Relaxed structures: amorphous SiO2/HfO2 with an oxide layer of 50% Al and 50% Sm

Each slab has the added oxide between SiO2 below and HfO2 above. Learned potentials melted, quenched and relaxed it. DFT then relaxed only its middle, for up to 12 steps.

A slab (Al4Hf24O108Si24Sm4), relaxed in r2SCAN:
164
Lattice="10.5 0 0 0 10.5 0 0 0 29" pbc="T T F"
O 0.847 8.879 5.135
O 0.932 1.259 5.351
O 0.265 6.257 5.462
O 2.784 7.264 5.477
Si 1.23 7.497 5.905
Si 0.783 10.255 5.986
O 1.045 3.868 6.056
O 8.918 4.305 6.124
O 5.348 8.243 6.087
O 4.71 5.647 6.215
Si 4.135 7.156 6.334
Si 10.377 4.962 6.369
Si 1.398 2.364 6.48
O 9.794 10.191 6.582
O 8.168 1.87 6.705
O 2.973 2.084 6.781
O 4.761 0.127 6.871
O 6.418 3.913 6.902
O 2.071 10.156 7.004
Si 7.937 3.423 7.079
O 7.31 9.97 7.087
Si 5.804 9.42 7.155
Si 8.584 0.428 7.329
Si 3.33 0.616 7.411
Si 5.347 4.935 7.531
O 1.03 7.616 7.535
O 0.608 2.029 7.861
O 10.328 5.417 7.931
O 3.703 7.353 7.893
O 4.253 4.157 8.44
O 5.888 6.121 8.553
O 8.192 3.64 8.652
Si 0.256 6.779 8.7
O 5.713 8.797 8.659
O 9.165 0.664 8.851
Si 4.938 7.411 8.949
O 3.46 0.611 9.018
O 9.377 7.505 9.261
Si 1.045 2.299 9.45
O 2.381 3.134 9.616
O 6.45 0.778 9.921
Si 3.803 3.768 9.91
O 1.246 6.764 9.987
Si 8.065 0.554 10.124
O 10.435 3.255 10.057
Si 8.852 3.372 10.097
Si 2.754 0.17 10.371
O 1.336 0.982 10.391
O 4.908 2.79 10.547
O 4.576 7.334 10.542
O 2.417 9.124 10.462
Si 9.037 8.17 10.738
O 8.18 9.556 10.689
O 8.44 1.97 10.938
O 8.46 4.645 10.928
O 3.654 4.999 10.904
Si 5.458 1.394 11.085
Si 1.403 8.003 11.058
O 10.46 8.683 11.289
O 4.034 0.496 11.401
Si 4.621 6.079 11.632
O 6.15 5.614 11.665
O 8.342 7.088 11.722
Si 7.723 5.6 11.996
O 6.261 1.478 12.472
O 1.929 7.593 12.479
O 4.028 6.149 13.14
O 1.438 4.676 13.178
O 7.932 4.819 13.381
Al 2.25 6.2 13.405
Hf 7.897 2.351 13.515
O 6.277 9.011 13.619
Sm 4.495 10.199 13.686
O 9.964 2.829 13.806
Si 0.583 3.912 14.294
O 8.621 0.857 14.412
O 4.337 1.711 14.516
O 1.957 0.467 15.037
O 6.974 3 15.126
O 2.036 6.579 15.102
Hf 10.445 1.137 15.329
O 1.483 2.937 15.263
O 10.302 4.98 15.265
O 4.184 8.572 15.287
O 8.369 7.676 15.438
Hf 6.357 8.566 15.48
O 10.344 9.61 15.461
Al 2.955 1.948 15.604
Sm 7.979 5.25 15.657
Al 5.603 2.053 15.81
Sm 4.036 5.638 15.829
O 5.862 0.164 15.889
O 6.097 6.547 15.956
Sm 2.092 8.881 16.014
O 4.303 3.442 16.153
Si 9.526 8.459 16.257
Al 0.792 5.854 16.47
O 0.278 7.518 16.706
O 3.448 1.328 17.217
O 10.144 1.556 17.217
O 2.224 5.277 17.291
O 5.907 8.633 17.587
O 8.866 9.036 17.585
O 5.885 1.942 17.708
O 7.545 5.25 17.848
Hf 4.86 10.432 17.76
O 10.289 5.22 17.936
O 4.746 5.342 17.989
O 3.187 9.185 18.008
Hf 4.285 3.403 18.286
Hf 6.175 6.746 18.279
Hf 9.774 1.652 19.201
Hf 1.498 4.973 19.202
O 8.224 3.087 19.26
O 2.64 3.425 19.266
O 8.142 0.398 19.351
Hf 8.883 5.221 19.367
O 7.748 7.118 19.514
Hf 9.102 8.711 19.527
Hf 6.716 1.799 19.575
O 5.288 0.161 19.723
O 2.246 6.738 19.708
Hf 3.347 8.213 19.727
O 5.448 3.359 19.931
O 0.022 3.638 19.947
O 10.194 7.014 19.931
O 5.032 7.25 19.889
O 0.025 10.361 19.907
O 3.878 1.767 21.585
O 9.125 1.765 21.581
O 3.873 5.259 21.587
O 9.122 5.259 21.589
O 3.876 8.758 21.588
O 9.125 8.756 21.587
O 1.151 1.762 21.782
O 6.402 1.76 21.777
O 1.148 5.261 21.79
O 6.399 5.259 21.784
O 1.15 8.758 21.785
O 6.4 8.759 21.782
Hf 0.039 0.01 22.068
Hf 5.288 0.01 22.071
Hf 0.035 3.51 22.074
Hf 5.285 3.509 22.07
Hf 0.036 7.01 22.077
Hf 5.285 7.008 22.071
Hf 2.623 1.761 23.169
Hf 7.872 1.761 23.166
Hf 2.622 5.259 23.174
Hf 7.87 5.258 23.172
Hf 2.621 8.758 23.172
Hf 7.871 8.758 23.17
O 3.916 0.012 23.541
O 9.164 0.012 23.535
O 3.914 3.509 23.543
O 9.164 3.509 23.546
O 3.913 7.009 23.542
O 9.163 7.01 23.547
O 1.476 0.011 23.595
O 6.725 0.012 23.595
O 1.473 3.508 23.601
O 6.723 3.508 23.595
O 1.473 7.012 23.605
O 6.722 7.01 23.598
